Relaxed structures from a DFT study of an interstitial O2 molecule in amorphous In-Zn oxide (In:Zn = 1:1)

They can include metastable forms and reference structures, such as a clean host or a free molecule. Learned potentials proposed many of the starting structures, and made any amorphous part.

A periodic cell (In36O92Zn36, net moment 2 μB), relaxed in r2SCAN:
164
Lattice="12.7925 0 0 0 12.7925 0 0 0 12.7925" pbc="T T T"
Zn 9.094 9.68 0.106
O 2.92 3.957 0.312
O 8.456 5.919 0.417
In 12.543 0.932 0.611
O 1.801 1.381 0.615
Zn 4.804 3.366 0.613
O 11.297 6.296 0.634
In 6.583 6.832 0.678
In 12.771 7.903 0.658
O 11.875 3.066 0.818
O 7.346 8.869 0.822
In 5.798 12.669 0.822
O 8.619 2.673 0.869
O 3.842 12.136 0.935
O 10.558 0.672 1.226
O 1.322 6.414 1.173
O 7.741 0.053 1.313
Zn 12.548 4.887 1.333
O 1.569 10.508 1.307
In 3.46 9.849 1.874
O 9.382 10.196 1.927
Zn 9.645 6.114 1.979
Zn 7.381 1.896 2.214
In 10.316 2.678 2.224
Zn 2.325 3.44 2.163
O 12.069 9.003 2.192
In 2.476 0.154 2.279
O 5.831 3.12 2.348
In 9.497 12.18 2.511
O 0.419 12.721 2.457
O 5.999 6.768 2.655
O 0.772 4.346 2.86
In 7.557 9.438 2.867
O 5.41 9.913 2.95
Zn 2.205 6.347 2.97
O 8.972 7.611 2.996
O 3.158 8.066 3.01
Zn 10.416 8.925 3.026
In 0.267 10.615 2.962
O 10.069 4.592 3.055
O 5.789 0.256 3.205
O 2.903 1.93 3.259
O 3.483 4.803 3.331
O 12.434 6.664 3.329
O 8.823 1.322 3.428
In 5.589 4.98 3.511
O 2.984 11.416 3.716
O 11.234 11.683 3.801
In 4.84 1.958 3.98
O 11.529 2.139 3.986
Zn 12.423 0.462 4.149
O 8.316 11.252 4.09
In 4.908 8.141 4.186
Zn 4.901 11.44 4.154
O 11.736 6.811 4.313
Zn 0.05 3.557 4.427
Zn 7.226 12.736 4.563
O 7.063 8.578 4.827
O 0.796 9.707 4.837
Zn 10.036 4.897 4.946
Zn 9.822 1.756 4.992
Zn 8.832 7.637 4.966
O 10.263 9.123 4.989
O 5.647 3.569 5.083
O 1.666 6.287 5.159
O 4.906 6.299 5.262
In 3.141 4.795 5.43
In 10.026 11.177 5.445
O 0.921 0.068 5.633
O 4.141 0.846 5.614
O 1.621 3.302 5.669
O 3.717 9.335 5.706
In 2.262 11.121 5.728
Zn 2.335 1.479 5.75
O 9.115 3.344 5.839
O 5.943 11.385 5.804
O 11.785 4.35 5.923
Zn 11.988 9.136 5.885
O 9.532 6.344 6.08
In 1.909 8.132 6.065
O 7.28 1.036 6.152
O 10.328 0.441 6.335
Zn 0.237 5.723 6.477
In 7.068 9.784 6.521
In 7.095 3.139 6.587
O 12.471 7.559 6.945
O 11.613 10.836 6.938
Zn 12.239 0.121 7.042
O 8.623 11.019 7.051
In 5.399 0.156 7.163
In 5.44 6.221 7.277
In 10.604 3.235 7.381
O 3.818 4.675 7.401
O 1.726 9.844 7.453
Zn 0.948 3.123 7.58
O 7.122 4.968 7.576
In 8.592 0.298 7.67
O 3.169 7.403 7.652
O 5.989 8.42 7.69
O 3.715 11.658 7.678
O 2.383 1.764 7.799
In 10.565 6.948 7.796
In 3.896 9.43 7.916
O 5.749 2.212 8.038
O 12.172 2.028 8.079
O 9.494 8.65 8.207
O 0.957 5.002 8.268
Zn 10.169 10.485 8.331
Zn 0.221 10.445 8.423
O 8.897 2.404 8.469
O 10.43 4.936 8.547
In 3.891 2.917 8.589
O 0.542 12.381 8.676
O 6.793 12.629 8.858
In 2.581 0.012 9.047
In 2.835 5.909 9.062
In 8.378 4.728 9.259
O 5.106 6.238 9.373
O 9.671 12.287 9.367
Zn 12.406 5.288 9.673
O 11.617 10.216 9.717
In 6.275 7.939 9.812
O 4.397 9.294 9.925
In 12.617 0.98 10.045
O 4.214 1.108 9.979
O 11.385 6.885 9.98
Zn 9.051 8.539 10.042
Zn 9.498 1.524 10.076
In 6.23 1.625 10.149
O 8.182 6.673 10.147
O 3.479 4.137 10.234
O 6.861 3.682 10.464
O 7.456 9.568 10.466
In 7.753 11.648 10.536
O 1.679 1.678 10.582
Zn 11.932 8.581 10.647
Zn 5.279 4.948 10.816
O 2.48 6.732 10.969
O 2.572 11.765 10.988
O 11.049 1.715 11.118
Zn 10.942 11.475 11.056
O 7.947 1.01 11.151
O 9.622 4.349 11.194
Zn 4.207 10.812 11.171
Zn 1.906 3.44 11.332
O 0.213 4.39 11.255
Zn 3.676 8.085 11.449
In 9.948 6.405 11.677
O 10.088 8.514 11.728
Zn 11.328 3.529 11.777
O 5.63 7.571 11.792
O 5.977 11.483 11.819
O 12.566 12.282 11.807
O 0.527 9.03 11.851
In 3.204 0.818 11.96
O 9.297 11.444 12.011
Zn 1.158 10.851 12.184
Zn 6.098 9.54 12.344
In 7.839 4.024 12.372
O 5.134 1.639 12.525
Zn 2.332 5.704 12.524
Zn 9.03 0.685 12.746
O 5.87 4.865 12.706
O 4.057 9.49 12.71

A periodic cell (In36O92Zn36, net moment 2 μB), relaxed in HSE06:
164
Lattice="12.7925 0 0 0 12.7925 0 0 0 12.7925" pbc="T T T"
Zn 9.066 9.679 0.095
O 2.919 3.966 0.316
O 8.451 5.916 0.418
In 12.534 0.908 0.624
O 1.792 1.311 0.595
Zn 4.803 3.369 0.634
O 11.299 6.3 0.643
In 6.578 6.811 0.663
In 12.756 7.914 0.674
O 11.864 3.033 0.818
O 7.324 8.848 0.815
In 5.777 12.64 0.845
O 8.614 2.666 0.861
O 3.851 12.038 1.031
O 10.546 0.654 1.218
O 1.316 6.444 1.176
O 7.711 0.052 1.329
Zn 12.53 4.873 1.343
O 1.552 10.46 1.311
In 3.469 9.873 1.842
O 9.337 10.213 1.916
Zn 9.632 6.106 1.989
Zn 7.374 1.905 2.214
In 10.31 2.666 2.219
Zn 2.32 3.467 2.176
O 12.04 9.024 2.178
In 2.481 0.164 2.289
O 5.835 3.143 2.368
In 9.485 12.184 2.515
O 0.43 12.7 2.459
O 5.985 6.749 2.632
O 0.753 4.336 2.861
Zn 2.277 6.384 2.907
In 7.544 9.434 2.85
O 5.414 9.917 2.942
O 8.966 7.628 2.978
O 3.184 8.102 2.993
Zn 10.391 8.963 3.017
In 0.264 10.602 2.954
O 10.07 4.576 3.056
O 5.785 0.277 3.226
O 2.933 1.942 3.221
O 8.835 1.33 3.417
O 3.481 4.829 3.35
O 12.475 6.713 3.364
In 5.587 4.987 3.522
O 2.967 11.448 3.75
O 11.227 11.673 3.786
In 4.842 1.976 3.984
O 11.532 2.133 3.979
Zn 12.416 0.449 4.139
O 8.325 11.256 4.093
Zn 4.89 11.447 4.133
In 4.912 8.154 4.172
O 11.743 6.819 4.297
Zn 0.041 3.561 4.444
Zn 7.226 12.734 4.558
O 7.058 8.591 4.812
O 0.789 9.692 4.826
Zn 8.837 7.654 4.943
Zn 9.834 1.746 4.992
Zn 10.032 4.87 4.963
O 10.272 9.133 4.983
O 5.685 3.575 5.068
O 1.658 6.305 5.204
O 4.907 6.322 5.252
In 3.117 4.823 5.431
In 10.032 11.172 5.438
O 0.919 0.073 5.638
O 4.151 0.904 5.635
O 1.628 3.313 5.682
O 3.713 9.34 5.699
In 2.221 11.109 5.707
Zn 2.333 1.48 5.789
O 5.93 11.387 5.792
O 9.13 3.32 5.858
Zn 11.985 9.126 5.9
O 11.792 4.348 5.97
O 9.533 6.357 6.045
In 1.927 8.142 6.07
O 7.289 1.024 6.154
O 10.33 0.409 6.318
Zn 0.242 5.731 6.525
In 7.051 9.797 6.493
In 7.113 3.128 6.565
O 11.617 10.834 6.938
Zn 12.239 0.132 7.048
O 12.444 7.552 6.975
O 8.623 10.99 7.036
In 5.407 0.154 7.139
In 5.46 6.232 7.248
In 10.583 3.248 7.427
O 3.834 4.688 7.377
O 1.734 9.861 7.431
O 7.098 4.955 7.549
Zn 0.935 3.136 7.588
In 8.604 0.27 7.655
O 3.176 7.428 7.653
O 5.995 8.436 7.676
O 3.745 11.673 7.714
O 2.392 1.789 7.826
In 10.547 6.915 7.784
In 3.9 9.45 7.897
O 5.753 2.217 8.004
O 12.164 2.036 8.078
O 9.53 8.621 8.242
O 0.991 5.013 8.318
Zn 10.176 10.461 8.322
Zn 0.228 10.474 8.417
O 8.9 2.325 8.452
O 10.27 4.958 8.507
In 3.913 2.933 8.567
O 0.58 12.4 8.677
O 6.798 12.617 8.835
In 2.899 5.916 9.037
In 2.62 0.039 9.058
In 8.318 4.782 9.252
O 5.131 6.234 9.343
O 9.65 12.253 9.367
O 11.629 10.224 9.715
Zn 12.662 5.451 9.838
In 6.24 7.955 9.806
O 4.383 9.28 9.904
In 12.65 0.971 10.047
O 4.259 1.149 9.997
In 6.288 1.632 10.04
O 11.408 6.847 10.015
Zn 9.511 1.486 10.076
Zn 9.009 8.514 10.051
O 3.515 4.14 10.209
O 8.135 6.679 10.175
O 6.89 3.676 10.448
O 7.427 9.569 10.455
In 7.724 11.642 10.536
O 1.703 1.667 10.579
Zn 11.891 8.59 10.647
Zn 5.299 4.948 10.812
O 2.448 6.712 10.923
Zn 10.917 11.482 11.039
O 2.59 11.78 10.994
O 7.93 1 11.134
O 11.09 1.756 11.057
O 9.65 4.365 11.217
Zn 4.203 10.789 11.16
Zn 1.984 3.4 11.345
O 0.322 4.446 11.395
Zn 3.656 8.057 11.429
In 9.952 6.399 11.691
O 10.065 8.498 11.725
Zn 11.368 3.543 11.772
O 5.607 7.534 11.783
O 5.964 11.467 11.834
O 12.547 12.287 11.803
O 0.494 9.016 11.859
In 3.214 0.8 11.963
O 9.269 11.44 11.998
Zn 1.133 10.842 12.192
Zn 6.071 9.513 12.346
In 7.869 4.023 12.362
Zn 2.195 5.675 12.476
O 5.051 1.593 12.649
O 5.902 4.834 12.691
O 4.038 9.462 12.686
Zn 8.986 0.669 12.758

A periodic cell (In36O92Zn36, charge -1, net moment 1 μB), relaxed in r2SCAN:
164
Lattice="12.7925 0 0 0 12.7925 0 0 0 12.7925" pbc="T T T"
Zn 9.107 9.648 0.129
O 2.885 3.957 0.325
O 11.53 10.068 0.287
O 8.453 5.907 0.423
In 12.55 0.83 0.68
O 1.794 1.329 0.661
Zn 4.773 3.36 0.651
O 11.299 6.399 0.65
In 6.582 6.817 0.68
In 0.133 8.152 0.773
O 7.346 8.852 0.822
O 8.615 2.673 0.865
O 11.924 3.096 0.851
In 5.758 12.607 0.886
O 3.795 12.001 1.046
O 1.311 6.472 1.177
O 11.672 11.008 1.209
O 7.728 0.03 1.328
O 10.541 0.724 1.252
O 1.454 10.118 1.27
Zn 12.504 5.009 1.373
In 3.446 9.843 1.878
Zn 9.698 6.138 1.961
O 9.383 10.09 1.993
Zn 7.386 1.889 2.203
In 10.335 2.693 2.207
Zn 2.295 3.534 2.2
In 2.532 0.208 2.367
O 5.845 3.134 2.366
In 9.53 12.12 2.486
O 0.506 12.626 2.519
O 5.992 6.785 2.657
O 12.295 8.533 2.697
O 0.752 4.491 2.902
In 7.56 9.387 2.89
O 10.119 4.605 3.044
Zn 2.077 6.396 3.018
O 8.948 7.562 3.025
O 3.142 8.075 3.043
Zn 10.479 8.784 3.024
O 5.42 9.897 2.959
In 0.217 10.502 2.994
O 5.754 0.261 3.208
O 2.904 2.012 3.284
O 3.473 4.842 3.343
O 8.808 1.294 3.437
In 5.577 5.002 3.518
O 2.992 11.415 3.754
O 11.221 11.702 3.848
In 4.855 1.991 3.995
O 11.566 2.124 3.962
O 8.308 11.251 4.079
Zn 12.451 0.434 4.165
In 4.885 8.148 4.204
Zn 4.913 11.417 4.158
Zn 0.038 3.58 4.409
Zn 7.262 12.774 4.507
Zn 10.062 4.903 4.927
O 7.054 8.556 4.855
O 0.805 9.775 4.932
Zn 9.855 1.743 4.963
Zn 8.833 7.64 4.995
O 10.251 9.112 4.999
O 5.681 3.592 5.085
O 1.617 6.329 5.13
O 4.893 6.306 5.272
In 3.103 4.842 5.428
In 10.005 11.163 5.455
O 4.129 0.879 5.613
O 0.927 0.097 5.673
O 1.603 3.33 5.671
O 3.707 9.342 5.735
Zn 2.327 1.515 5.764
O 9.132 3.334 5.814
In 2.273 11.154 5.777
O 5.932 11.373 5.809
O 11.776 4.344 5.915
Zn 11.965 9.147 5.886
O 7.261 1.034 6.13
O 9.587 6.343 6.066
In 1.869 8.163 6.078
O 10.321 0.456 6.345
Zn 0.203 5.735 6.441
In 7.052 9.776 6.537
In 7.123 3.141 6.572
O 12.46 7.562 6.918
O 11.593 10.844 6.977
O 8.605 11.011 7.047
Zn 12.227 0.114 7.064
In 5.391 0.155 7.136
In 5.446 6.204 7.276
In 10.592 3.212 7.374
O 3.808 4.676 7.386
O 1.726 9.849 7.515
In 8.567 0.288 7.645
Zn 0.929 3.13 7.586
O 7.141 4.968 7.565
O 3.136 7.392 7.643
O 5.973 8.403 7.695
O 3.696 11.682 7.675
O 2.378 1.785 7.809
In 10.569 6.957 7.804
In 3.875 9.415 7.927
O 5.745 2.224 8.004
O 12.162 2.026 8.096
O 0.94 5.012 8.243
O 9.487 8.664 8.184
Zn 10.161 10.51 8.385
O 8.868 2.401 8.471
O 10.43 4.921 8.534
Zn 0.206 10.449 8.467
In 3.895 2.928 8.586
O 0.549 12.386 8.693
O 6.762 12.616 8.842
In 2.584 0.04 9.063
In 2.816 5.901 9.052
In 8.384 4.722 9.265
O 9.6 12.286 9.339
O 5.092 6.216 9.362
Zn 12.361 5.248 9.64
In 6.253 7.916 9.817
O 11.607 10.204 9.771
O 11.374 6.873 9.949
O 4.384 9.28 9.928
O 4.234 1.146 10.006
Zn 9.011 8.524 10.007
In 12.605 0.956 10.085
Zn 9.504 1.469 10.061
In 6.267 1.63 10.063
O 8.154 6.661 10.128
O 3.47 4.13 10.231
O 6.851 3.683 10.459
O 7.416 9.569 10.451
In 7.754 11.646 10.541
O 1.682 1.676 10.59
Zn 11.97 8.532 10.659
Zn 5.255 4.952 10.833
O 2.518 6.683 10.97
O 2.613 11.769 10.999
O 7.925 1.015 11.148
O 11.024 1.7 11.134
O 0.191 4.361 11.209
O 9.633 4.354 11.202
Zn 4.239 10.804 11.166
Zn 1.894 3.455 11.326
Zn 11.028 11.302 11.299
Zn 3.639 8.087 11.462
In 9.977 6.405 11.698
O 10.024 8.495 11.662
O 0.702 8.917 11.708
Zn 11.336 3.499 11.818
O 5.616 7.539 11.794
O 5.977 11.48 11.848
O 12.661 12.302 11.778
In 3.174 0.826 11.976
O 9.265 11.45 12.036
Zn 1.208 10.775 12.122
Zn 6.104 9.518 12.339
In 7.838 4.024 12.365
Zn 2.291 5.718 12.551
O 5.034 1.58 12.684
O 5.856 4.838 12.717
O 4.066 9.478 12.707
Zn 9.007 0.68 12.752

A periodic cell (In36O92Zn36, charge -1, net moment 1 μB), relaxed in HSE06:
164
Lattice="12.7925 0 0 0 12.7925 0 0 0 12.7925" pbc="T T T"
Zn 9.071 9.658 0.119
O 2.881 3.955 0.324
O 11.529 10.09 0.303
O 8.447 5.909 0.422
O 1.785 1.255 0.65
In 12.543 0.806 0.701
Zn 4.775 3.362 0.653
O 11.297 6.392 0.664
In 6.578 6.806 0.67
In 0.135 8.151 0.785
O 7.323 8.84 0.827
O 8.609 2.673 0.853
O 11.911 3.071 0.855
In 5.743 12.594 0.887
O 3.827 11.926 1.138
O 10.53 0.71 1.247
O 1.305 6.481 1.19
O 11.679 11.005 1.208
O 7.7 0.036 1.337
O 1.467 10.114 1.289
Zn 12.491 4.994 1.39
In 3.462 9.817 1.854
Zn 9.685 6.128 1.973
O 9.35 10.116 1.984
Zn 7.379 1.9 2.2
In 10.326 2.679 2.202
Zn 2.301 3.543 2.213
In 2.537 0.191 2.368
O 5.839 3.151 2.367
In 9.513 12.132 2.498
O 0.515 12.611 2.531
O 5.987 6.759 2.639
O 12.28 8.56 2.681
O 0.752 4.487 2.909
In 7.554 9.38 2.883
O 10.114 4.586 3.044
Zn 2.085 6.404 3.021
O 8.955 7.579 3.015
O 3.166 8.075 3.03
Zn 10.466 8.829 3.016
O 5.421 9.879 2.969
In 0.231 10.498 2.998
O 5.756 0.283 3.228
O 2.93 2.001 3.244
O 8.818 1.309 3.424
O 3.477 4.845 3.373
In 5.576 5.002 3.524
O 2.982 11.458 3.818
O 11.212 11.693 3.84
In 4.854 2.01 3.993
O 11.568 2.116 3.954
O 8.311 11.259 4.084
Zn 4.906 11.421 4.131
Zn 12.444 0.419 4.165
In 4.884 8.146 4.206
Zn 0.035 3.572 4.418
Zn 7.254 12.774 4.511
O 7.058 8.563 4.848
Zn 10.069 4.886 4.937
O 0.806 9.762 4.931
Zn 9.862 1.737 4.963
Zn 8.848 7.653 4.982
O 10.256 9.126 4.994
O 5.742 3.593 5.059
O 1.621 6.346 5.145
O 4.903 6.316 5.277
In 3.09 4.861 5.438
In 10.004 11.162 5.452
O 4.15 0.971 5.648
O 0.921 0.1 5.686
O 1.615 3.336 5.675
O 3.701 9.323 5.742
Zn 2.324 1.51 5.793
O 9.15 3.319 5.832
In 2.25 11.148 5.786
O 5.914 11.381 5.8
O 11.784 4.337 5.938
Zn 11.963 9.145 5.889
O 9.6 6.352 6.049
O 7.271 1.029 6.136
In 1.866 8.169 6.093
O 10.315 0.431 6.332
Zn 0.205 5.741 6.452
In 7.027 9.79 6.51
In 7.142 3.133 6.562
O 12.444 7.558 6.927
O 11.592 10.845 6.979
O 8.595 10.989 7.029
Zn 12.223 0.125 7.074
In 5.392 0.159 7.119
In 5.477 6.196 7.262
In 10.582 3.222 7.402
O 3.825 4.688 7.37
O 1.727 9.864 7.508
In 8.569 0.264 7.631
Zn 0.916 3.138 7.583
O 7.146 4.953 7.558
O 3.102 7.41 7.663
O 5.977 8.411 7.682
O 3.697 11.697 7.674
O 2.378 1.804 7.832
In 10.559 6.945 7.799
In 3.869 9.413 7.917
O 5.753 2.237 7.987
O 12.153 2.031 8.091
O 9.514 8.647 8.212
O 0.955 5.019 8.259
Zn 10.163 10.495 8.377
O 8.875 2.357 8.458
O 10.376 4.934 8.524
Zn 0.204 10.476 8.466
In 3.91 2.937 8.56
O 0.571 12.404 8.705
O 6.754 12.614 8.82
In 2.843 5.902 9.042
In 2.608 0.057 9.06
In 8.373 4.751 9.267
O 5.106 6.225 9.334
O 9.567 12.255 9.329
Zn 12.438 5.31 9.688
In 6.247 7.926 9.801
O 11.613 10.211 9.777
O 4.385 9.286 9.907
O 4.26 1.172 10.002
In 6.3 1.64 9.998
O 11.371 6.866 9.966
Zn 8.998 8.501 10.022
In 12.631 0.954 10.097
Zn 9.503 1.428 10.051
O 8.122 6.665 10.124
O 3.493 4.131 10.199
O 6.879 3.682 10.449
O 7.407 9.569 10.443
In 7.73 11.642 10.53
O 1.694 1.686 10.588
Zn 11.951 8.541 10.669
Zn 5.276 4.954 10.812
O 2.532 6.657 10.962
O 2.625 11.793 11.004
O 7.906 1.001 11.129
O 11.04 1.713 11.084
O 0.214 4.38 11.245
O 9.644 4.379 11.216
Zn 4.234 10.798 11.165
Zn 1.919 3.468 11.304
Zn 11.013 11.305 11.296
Zn 3.652 8.072 11.428
In 9.99 6.406 11.723
O 10.014 8.484 11.677
O 0.684 8.909 11.731
Zn 11.348 3.491 11.814
O 5.622 7.522 11.779
O 12.648 12.307 11.785
O 5.972 11.469 11.854
In 3.165 0.847 11.956
O 9.242 11.451 12.018
Zn 1.201 10.772 12.133
Zn 6.096 9.501 12.329
In 7.855 4.033 12.358
Zn 2.258 5.719 12.557
O 4.971 1.549 12.748
O 5.874 4.822 12.696
O 4.06 9.458 12.687
Zn 8.971 0.667 12.757

A periodic cell (In36O92Zn36, charge -2), relaxed in r2SCAN:
164
Lattice="12.7925 0 0 0 12.7925 0 0 0 12.7925" pbc="T T T"
Zn 8.986 0.596 0.02
Zn 9.388 9.729 0.181
O 2.982 3.936 0.387
In 12.473 0.812 0.532
O 8.494 5.861 0.477
O 1.718 1.273 0.566
O 11.772 2.97 0.64
Zn 4.82 3.336 0.678
O 11.311 6.306 0.67
In 6.659 6.832 0.706
In 0.043 7.993 0.789
O 7.431 8.859 0.83
O 11.707 10.664 0.764
O 8.591 2.61 0.919
In 5.782 12.63 0.889
O 3.8 12.111 0.965
Zn 12.641 4.836 1.059
O 1.384 6.471 1.249
O 10.526 0.659 1.299
O 1.553 10.052 1.351
O 7.736 12.743 1.386
Zn 9.741 6.048 2.015
In 3.495 9.819 1.969
O 9.477 10.06 2.057
In 10.346 2.657 2.214
Zn 2.317 3.534 2.217
In 2.464 0.185 2.312
Zn 7.396 1.848 2.288
O 5.857 3.108 2.395
O 0.445 12.626 2.448
In 9.541 12.09 2.54
O 0.636 4.285 2.745
O 6.014 6.763 2.676
O 12.244 8.511 2.66
In 0.052 10.522 2.764
In 7.601 9.382 2.878
Zn 2.169 6.425 3.012
O 8.924 7.499 3.034
O 5.473 9.903 2.973
O 10.029 4.51 3.126
O 3.218 8.067 3.127
Zn 10.458 8.678 3.094
O 5.802 0.28 3.239
O 2.947 1.966 3.195
O 3.465 4.839 3.356
O 8.804 1.251 3.525
In 5.581 4.973 3.512
O 3.083 11.423 3.68
O 11.236 11.643 3.842
In 4.828 1.959 4.028
O 11.548 2.099 3.978
Zn 12.44 0.413 4.116
O 8.281 11.211 4.097
In 4.966 8.13 4.234
Zn 4.98 11.435 4.171
Zn 0.019 3.589 4.395
Zn 7.318 0.005 4.554
O 0.813 9.711 4.812
O 7.069 8.548 4.875
Zn 10.08 4.822 5.023
Zn 8.799 7.593 5.007
O 10.248 9.074 5.032
Zn 9.885 1.765 5.052
O 5.661 3.571 5.099
O 1.628 6.304 5.123
O 4.905 6.283 5.283
In 3.133 4.831 5.442
In 9.98 11.106 5.462
O 0.963 0.027 5.589
O 1.666 3.295 5.573
In 2.244 11.084 5.632
O 4.117 0.872 5.671
O 3.736 9.358 5.733
Zn 2.304 1.459 5.85
Zn 12.011 9.134 5.828
O 5.928 11.376 5.851
O 9.166 3.297 5.975
O 11.846 4.346 5.994
O 9.731 6.39 6.008
In 1.909 8.154 6.04
O 7.243 1.023 6.194
O 10.252 0.309 6.279
Zn 0.205 5.793 6.475
In 7.105 3.128 6.596
In 7.029 9.772 6.56
Zn 12.224 0.002 6.944
O 12.501 7.603 6.953
O 11.622 10.798 6.966
O 8.603 10.948 7.088
In 5.394 0.147 7.201
In 5.395 6.227 7.303
Zn 0.908 3.25 7.414
O 3.794 4.656 7.415
O 1.738 9.882 7.457
O 12.225 1.92 7.561
In 10.632 3.29 7.636
O 7.053 4.962 7.563
O 3.178 7.396 7.634
In 8.598 0.255 7.684
O 5.965 8.401 7.723
In 10.612 6.943 7.843
O 3.75 11.674 7.793
O 2.304 1.806 7.872
In 3.866 9.451 7.942
O 5.739 2.212 8.075
O 0.982 5.038 8.295
O 9.538 8.615 8.316
O 10.024 5.057 8.436
Zn 10.2 10.438 8.387
Zn 0.24 10.472 8.462
O 9.015 2.209 8.592
In 3.872 2.898 8.631
O 0.504 12.428 8.73
O 6.786 12.612 8.894
In 2.845 5.902 9.074
In 2.541 12.782 9.109
In 8.202 4.796 9.332
O 5.114 6.194 9.405
O 9.613 12.149 9.364
In 12.67 1.452 9.64
O 11.79 3.339 9.77
O 11.686 10.212 9.8
Zn 12.608 5.159 9.935
In 6.215 7.927 9.863
O 4.217 1.058 10.033
O 11.465 6.739 10.024
O 4.372 9.276 9.952
Zn 8.998 8.509 10.125
Zn 9.658 1.327 10.18
In 6.261 1.591 10.157
O 3.471 4.097 10.273
O 8.09 6.69 10.272
O 6.795 3.655 10.512
O 7.403 9.557 10.477
O 1.672 1.637 10.645
In 7.761 11.614 10.561
Zn 11.936 8.515 10.672
Zn 5.203 4.936 10.909
O 2.618 6.699 10.973
Zn 11.003 11.601 11.039
O 2.535 11.679 11.054
O 11.303 0.911 11.186
O 7.993 0.999 11.18
O 9.552 4.297 11.236
Zn 4.243 10.794 11.185
Zn 1.982 3.336 11.507
Zn 11.277 3.387 11.636
Zn 3.68 8.085 11.564
O 0.534 4.643 11.749
In 9.994 6.34 11.719
O 10.117 8.454 11.727
O 0.66 8.752 11.791
O 5.63 7.571 11.863
O 5.977 11.487 11.857
In 3.217 0.745 12.002
O 9.3 11.436 12.022
Zn 1.362 10.517 12.227
In 7.823 3.982 12.429
Zn 6.166 9.539 12.388
Zn 2.18 5.69 12.501
O 5.133 1.593 12.6
O 12.411 11.53 12.559
O 5.885 4.855 12.764
O 4.089 9.517 12.768

A periodic cell (In36O92Zn36, charge -2), relaxed in HSE06:
164
Lattice="12.7925 0 0 0 12.7925 0 0 0 12.7925" pbc="T T T"
Zn 8.981 0.581 0.016
Zn 9.338 9.73 0.173
O 2.991 3.921 0.393
O 1.712 1.234 0.537
O 8.475 5.862 0.467
In 12.465 0.832 0.567
O 11.732 2.939 0.632
Zn 4.833 3.338 0.665
O 11.281 6.222 0.668
In 6.646 6.826 0.708
O 11.704 10.747 0.74
In 12.718 7.825 0.757
O 7.407 8.852 0.85
In 5.819 12.673 0.812
O 8.566 2.624 0.929
O 3.869 12.186 0.927
Zn 12.655 4.743 1.031
O 10.505 0.661 1.304
O 1.382 6.459 1.262
O 1.676 10.448 1.414
O 7.732 12.745 1.386
Zn 9.69 6.013 2.028
In 3.525 9.81 1.973
O 9.452 10.085 2.047
In 10.317 2.646 2.226
Zn 2.327 3.484 2.232
In 2.44 0.102 2.255
Zn 7.378 1.85 2.302
O 5.833 3.113 2.393
In 9.529 12.102 2.55
O 0.406 12.707 2.465
O 12.243 8.581 2.562
O 0.637 4.234 2.732
O 6.018 6.725 2.675
In 0.015 10.58 2.671
In 7.603 9.386 2.883
Zn 2.191 6.421 3.01
O 8.953 7.517 3.024
O 5.478 9.892 2.988
O 10.002 4.49 3.142
O 3.253 8.058 3.082
Zn 10.466 8.726 3.082
O 2.959 1.888 3.15
O 5.84 0.311 3.263
O 3.457 4.822 3.383
O 8.805 1.257 3.526
In 5.566 4.955 3.52
O 3.116 11.445 3.703
O 11.231 11.63 3.83
In 4.805 1.947 4.024
O 11.522 2.107 3.989
Zn 12.417 0.421 4.14
O 8.291 11.216 4.105
In 4.969 8.122 4.234
Zn 5.008 11.458 4.159
Zn 0.014 3.579 4.4
Zn 7.33 0.016 4.568
O 0.814 9.642 4.792
O 7.076 8.552 4.867
Zn 10.073 4.812 5.048
Zn 8.825 7.603 4.99
O 10.267 9.079 5.018
Zn 9.869 1.765 5.068
O 5.685 3.55 5.079
O 1.641 6.312 5.143
O 4.904 6.287 5.29
In 3.121 4.832 5.455
In 9.988 11.097 5.459
O 0.958 0.005 5.595
O 1.673 3.286 5.575
In 2.192 11.037 5.559
O 4.136 0.911 5.707
O 3.728 9.336 5.727
Zn 12.02 9.122 5.832
Zn 2.305 1.435 5.866
O 5.922 11.38 5.863
O 9.161 3.294 6.001
O 11.851 4.348 6.01
O 9.719 6.393 6.02
In 1.915 8.148 6.073
O 7.257 1.02 6.216
O 10.256 0.288 6.272
Zn 0.219 5.79 6.496
In 7.015 9.779 6.54
In 7.097 3.119 6.597
Zn 12.228 0.008 6.961
O 12.488 7.591 6.972
O 11.628 10.791 6.963
O 8.605 10.922 7.071
In 5.401 0.147 7.214
In 5.402 6.229 7.3
Zn 0.908 3.249 7.415
O 3.801 4.668 7.41
O 1.754 9.919 7.431
O 12.217 1.928 7.582
O 7.04 4.95 7.56
In 8.604 0.231 7.675
In 10.629 3.292 7.656
O 3.159 7.421 7.667
O 5.968 8.41 7.713
In 10.608 6.93 7.845
O 2.309 1.813 7.879
In 3.869 9.475 7.936
O 3.82 11.672 7.896
O 5.741 2.216 8.082
O 1 5.039 8.311
O 10.012 5.056 8.445
O 9.58 8.6 8.353
Zn 10.219 10.422 8.382
Zn 0.252 10.501 8.456
O 9.037 2.175 8.57
In 3.877 2.902 8.616
O 0.518 12.451 8.739
O 6.801 12.624 8.894
In 2.553 0.002 9.117
In 2.855 5.908 9.08
In 8.185 4.813 9.322
O 5.127 6.212 9.392
O 9.602 12.116 9.352
In 12.68 1.467 9.65
O 11.805 3.351 9.778
O 11.716 10.211 9.811
In 6.209 7.944 9.854
O 4.375 9.269 9.946
O 4.217 1.08 10.03
Zn 12.623 5.155 9.967
O 11.472 6.732 10.067
Zn 9.003 8.489 10.147
Zn 9.628 1.287 10.156
In 6.255 1.594 10.16
O 3.487 4.105 10.248
O 8.082 6.685 10.269
O 6.814 3.653 10.5
O 7.413 9.548 10.465
In 7.752 11.602 10.54
O 1.682 1.649 10.632
Zn 11.939 8.525 10.699
Zn 5.22 4.929 10.881
O 2.617 6.695 10.979
Zn 10.995 11.611 11.029
O 2.539 11.692 11.052
O 11.279 0.946 11.159
O 7.978 0.981 11.177
O 9.532 4.294 11.238
Zn 4.23 10.79 11.18
Zn 2.003 3.34 11.497
Zn 3.698 8.082 11.545
Zn 11.213 3.319 11.619
In 9.977 6.32 11.711
O 0.561 4.639 11.777
O 10.118 8.426 11.765
O 5.985 11.467 11.835
O 5.643 7.58 11.861
O 0.62 8.776 11.904
In 3.228 0.752 11.994
O 9.284 11.426 11.998
Zn 1.343 10.552 12.272
In 7.814 3.982 12.426
Zn 6.153 9.533 12.393
O 5.169 1.622 12.534
Zn 2.196 5.68 12.517
O 12.39 11.588 12.553
O 5.891 4.86 12.742
O 4.074 9.513 12.774
